Relaxed structures: P63/mmc Ti3AlC2(0001) on Fd-3m Si(100)

9 cells of Ti3AlC2(0001) on 5 of Si(100), with [1-100] along [001]; the film is strained by +2.2% and −1.6% in the plane and +0.0% along its normal. The learned potential PET-MAD placed the film on the substrate, for up to three pairs of terminations. DFT then relaxed up to 6 Å on each side of the interface, with the rest of the substrate held and the rest of the film rigid, and the same atoms of each slab alone.

The interface (18 Al, 36 C, 10 H, 85 Si and 54 Ti atoms), relaxed in r2SCAN+rVV10:
203
Lattice="3.8403 3.8403 0 -11.5209 7.6806 0 0 0 56" pbc="T T F"
H -1.918 1.659 7.431
H -5.758 5.5 7.431
H -1.917 5.5 7.431
H -9.598 9.34 7.431
H -5.758 9.34 7.431
H -1.926 3.691 8.581
H 1.915 3.691 8.581
H -9.606 7.531 8.581
H -5.766 7.531 8.581
H -1.926 7.531 8.581
Si -1.92 2.223 8.805
Si 1.92 2.223 8.805
Si -5.761 6.063 8.805
Si -1.92 6.063 8.805
Si -5.761 9.904 8.805
Si -0.001 1.895 10.096
Si -7.682 5.736 10.096
Si -3.842 5.736 10.096
Si -0.001 5.736 10.096
Si -7.682 9.576 10.096
Si -3.84 3.818 11.453
Si 0 3.818 11.453
Si -7.68 7.658 11.453
Si -3.84 7.658 11.453
Si -7.68 11.498 11.453
Si -5.761 3.842 12.809
Si -1.921 3.842 12.809
Si 1.92 3.842 12.809
Si -9.601 7.683 12.809
Si -5.761 7.683 12.809
Si -1.92 1.92 14.163
Si 1.92 1.92 14.163
Si -5.76 5.76 14.163
Si -1.92 5.76 14.163
Si -5.76 9.601 14.163
Si 0 1.92 15.521
Si -7.681 5.76 15.521
Si -3.84 5.76 15.521
Si 0 5.76 15.521
Si -7.681 9.601 15.521
Si 0 0 16.879
Si -3.84 3.84 16.879
Si 0 3.84 16.879
Si -7.681 7.681 16.879
Si -3.84 7.681 16.879
Si -5.76 3.84 18.236
Si -1.92 3.84 18.236
Si 1.92 3.84 18.236
Si -9.601 7.681 18.236
Si -5.76 7.681 18.236
Si -1.92 1.92 19.594
Si 1.92 1.92 19.594
Si -5.76 5.76 19.594
Si -1.92 5.76 19.594
Si -5.76 9.601 19.594
Si 0 1.92 20.952
Si -7.681 5.76 20.952
Si -3.84 5.76 20.952
Si 0 5.76 20.952
Si -7.681 9.601 20.952
Si 0 0 22.31
Si -3.84 3.84 22.31
Si 0 3.84 22.31
Si -7.681 7.681 22.31
Si -3.84 7.681 22.31
Si -5.76 3.84 23.667
Si -1.92 3.84 23.667
Si 1.92 3.84 23.667
Si -9.601 7.681 23.667
Si -5.76 7.681 23.667
Si -1.92 1.92 25.025
Si 1.92 1.92 25.025
Si -5.76 5.76 25.025
Si -1.92 5.76 25.025
Si -5.76 9.601 25.025
Si 0.003 1.919 26.343
Si -7.686 5.744 26.364
Si -3.836 5.755 26.35
Si -0.002 5.755 26.436
Si -7.686 9.631 26.407
Si -7.722 7.661 27.701
Si -3.825 7.651 27.701
Si 0.013 0.072 27.755
Si 0.007 3.767 27.753
Si -3.845 3.893 27.76
Si -5.775 7.65 28.986
Si -1.923 3.814 29.135
Si 1.936 3.82 29.107
Si -5.792 3.884 29.103
Si -9.587 7.714 29.151
Si -1.365 5.806 30.327
Si -6.089 9.515 30.329
Si -2.524 1.863 30.374
Si -6.093 5.829 30.382
Si -8.924 9.649 30.393
Ti 1.985 3.85 32.348
Ti -1.033 3.008 32.372
Ti -6.069 4.268 32.375
Ti -3.135 5.189 32.402
Ti -8.256 6.41 32.355
Ti -5.283 7.296 32.361
Ti -10.362 8.591 32.406
Ti -0.15 5.992 32.501
Ti -7.43 9.45 32.477
C -0.584 1.305 33.417
C 0.283 4.276 33.446
C -6.97 7.707 33.425
C -3.974 8.567 33.406
C -2.697 3.464 33.45
C -4.852 5.576 33.465
C -1.884 6.416 33.519
C -9.957 6.869 33.466
C -9.144 9.843 33.535
Ti 0.694 2.592 34.748
Ti -6.551 6.002 34.736
Ti -3.575 6.863 34.746
Ti -5.688 8.992 34.749
Ti -2.276 1.731 34.759
Ti -4.422 3.88 34.762
Ti -1.434 4.716 34.763
Ti -8.687 8.128 34.757
Ti -7.84 11.132 34.759
C -1.004 3.017 36.043
C 1.98 3.872 36.04
C -6.13 4.3 36.041
C -3.139 5.153 36.046
C -0.148 6.008 36.042
C -8.255 6.432 36.035
C -5.272 7.288 36.035
C -10.394 8.562 36.048
C -7.4 9.419 36.041
Ti -0.584 1.307 37.11
Ti -2.717 3.44 37.11
Ti 0.269 4.293 37.11
Ti -4.851 5.574 37.11
Ti -1.864 6.427 37.11
Ti -9.971 6.854 37.11
Ti -6.984 7.707 37.11
Ti -3.998 8.56 37.11
Ti -9.118 9.841 37.11
Al -2.294 1.728 39.392
Al 0.693 2.582 39.392
Al -4.427 3.862 39.392
Al -1.44 4.715 39.392
Al -6.561 5.995 39.392
Al -3.574 6.849 39.392
Al -8.694 8.129 39.392
Al -5.707 8.982 39.392
Al -7.841 11.116 39.392
Ti -0.583 1.308 41.675
Ti -2.716 3.441 41.675
Ti 0.271 4.295 41.675
Ti -4.85 5.575 41.675
Ti -1.863 6.428 41.675
Ti -9.97 6.855 41.675
Ti -6.983 7.708 41.675
Ti -3.997 8.562 41.675
Ti -9.117 9.842 41.675
C -1.005 3.019 42.75
C 1.982 3.872 42.75
C -6.126 4.299 42.75
C -3.139 5.152 42.75
C -0.152 6.006 42.75
C -8.259 6.432 42.75
C -5.272 7.286 42.75
C -10.393 8.566 42.75
C -7.406 9.419 42.75
Ti -2.286 1.74 44.039
Ti 0.701 2.593 44.039
Ti -4.42 3.873 44.039
Ti -1.433 4.727 44.039
Ti -6.553 6.007 44.039
Ti -3.566 6.86 44.039
Ti -8.687 8.14 44.039
Ti -5.7 8.994 44.039
Ti -7.833 11.127 44.039
C -0.579 1.311 45.32
C -2.712 3.445 45.32
C 0.274 4.298 45.32
C -4.846 5.578 45.32
C -1.859 6.432 45.32
C -9.966 6.858 45.32
C -6.98 7.712 45.32
C -3.993 8.565 45.32
C -9.113 9.845 45.32
Ti -1.003 3.023 46.402
Ti 1.984 3.876 46.402
Ti -6.123 4.303 46.402
Ti -3.136 5.157 46.402
Ti -0.149 6.01 46.402
Ti -8.256 6.437 46.402
Ti -5.269 7.29 46.402
Ti -10.39 8.57 46.402
Ti -7.403 9.424 46.402
Al -2.255 1.762 48.64
Al 0.732 2.615 48.64
Al -4.388 3.895 48.64
Al -1.401 4.748 48.64
Al -6.522 6.029 48.64
Al -3.535 6.882 48.64
Al -8.655 8.162 48.64
Al -5.669 9.015 48.64
Al -7.802 11.149 48.64

The strained slab of P63/mmc Ti3AlC2(0001) alone (18 Al, 36 C and 54 Ti atoms), relaxed in r2SCAN+rVV10:
108
Lattice="3.8403 3.8403 0 -11.5209 7.6806 0 0 0 30.24" pbc="T T F"
Ti -1.009 3.026 7.012
Ti 1.978 3.879 7.012
Ti -6.129 4.306 7.012
Ti -3.142 5.159 7.012
Ti -0.155 6.013 7.012
Ti -8.262 6.439 7.012
Ti -5.276 7.293 7.012
Ti -10.396 8.573 7.012
Ti -7.409 9.426 7.012
C -0.589 1.311 8.026
C -2.723 3.444 8.026
C 0.264 4.298 8.026
C -4.856 5.578 8.026
C -1.87 6.431 8.026
C -9.977 6.858 8.026
C -6.99 7.711 8.026
C -4.003 8.565 8.026
C -9.123 9.845 8.026
Ti -2.294 1.739 9.354
Ti 0.693 2.593 9.354
Ti -4.427 3.873 9.354
Ti -1.441 4.726 9.354
Ti -6.561 6.006 9.354
Ti -3.574 6.86 9.354
Ti -8.694 8.14 9.354
Ti -5.708 8.993 9.354
Ti -7.841 11.127 9.354
C -1.013 3.02 10.632
C 1.974 3.874 10.632
C -6.133 4.3 10.632
C -3.147 5.154 10.632
C -0.16 6.007 10.632
C -8.267 6.434 10.632
C -5.28 7.287 10.632
C -10.4 8.567 10.632
C -7.414 9.421 10.632
Ti -0.592 1.307 11.701
Ti -2.726 3.441 11.701
Ti 0.261 4.294 11.701
Ti -4.859 5.574 11.701
Ti -1.872 6.427 11.701
Ti -9.98 6.854 11.701
Ti -6.993 7.707 11.701
Ti -4.006 8.561 11.701
Ti -9.126 9.841 11.701
Al -2.302 1.729 13.984
Al 0.685 2.582 13.984
Al -4.436 3.862 13.984
Al -1.449 4.716 13.984
Al -6.569 5.996 13.984
Al -3.582 6.849 13.984
Al -8.703 8.129 13.984
Al -5.716 8.983 13.984
Al -7.849 11.116 13.984
Ti -0.591 1.308 16.267
Ti -2.725 3.442 16.267
Ti 0.262 4.295 16.267
Ti -4.858 5.575 16.267
Ti -1.872 6.428 16.267
Ti -9.979 6.855 16.267
Ti -6.992 7.709 16.267
Ti -4.005 8.562 16.267
Ti -9.125 9.842 16.267
C -1.014 3.019 17.342
C 1.973 3.872 17.342
C -6.134 4.299 17.342
C -3.147 5.153 17.342
C -0.16 6.006 17.342
C -8.268 6.433 17.342
C -5.281 7.286 17.342
C -10.401 8.566 17.342
C -7.414 9.42 17.342
Ti -2.295 1.74 18.63
Ti 0.692 2.594 18.63
Ti -4.428 3.874 18.63
Ti -1.441 4.727 18.63
Ti -6.562 6.007 18.63
Ti -3.575 6.861 18.63
Ti -8.695 8.141 18.63
Ti -5.708 8.994 18.63
Ti -7.842 11.128 18.63
C -0.588 1.312 19.911
C -2.721 3.445 19.911
C 0.266 4.299 19.911
C -4.854 5.579 19.911
C -1.868 6.432 19.911
C -9.975 6.859 19.911
C -6.988 7.712 19.911
C -4.001 8.566 19.911
C -9.122 9.846 19.911
Ti -1.011 3.023 20.994
Ti 1.976 3.877 20.994
Ti -6.131 4.304 20.994
Ti -3.145 5.157 20.994
Ti -0.158 6.01 20.994
Ti -8.265 6.437 20.994
Ti -5.278 7.29 20.994
Ti -10.398 8.571 20.994
Ti -7.412 9.424 20.994
Al -2.263 1.762 23.232
Al 0.723 2.615 23.232
Al -4.397 3.896 23.232
Al -1.41 4.749 23.232
Al -6.53 6.029 23.232
Al -3.544 6.882 23.232
Al -8.664 8.162 23.232
Al -5.677 9.016 23.232
Al -7.811 11.149 23.232
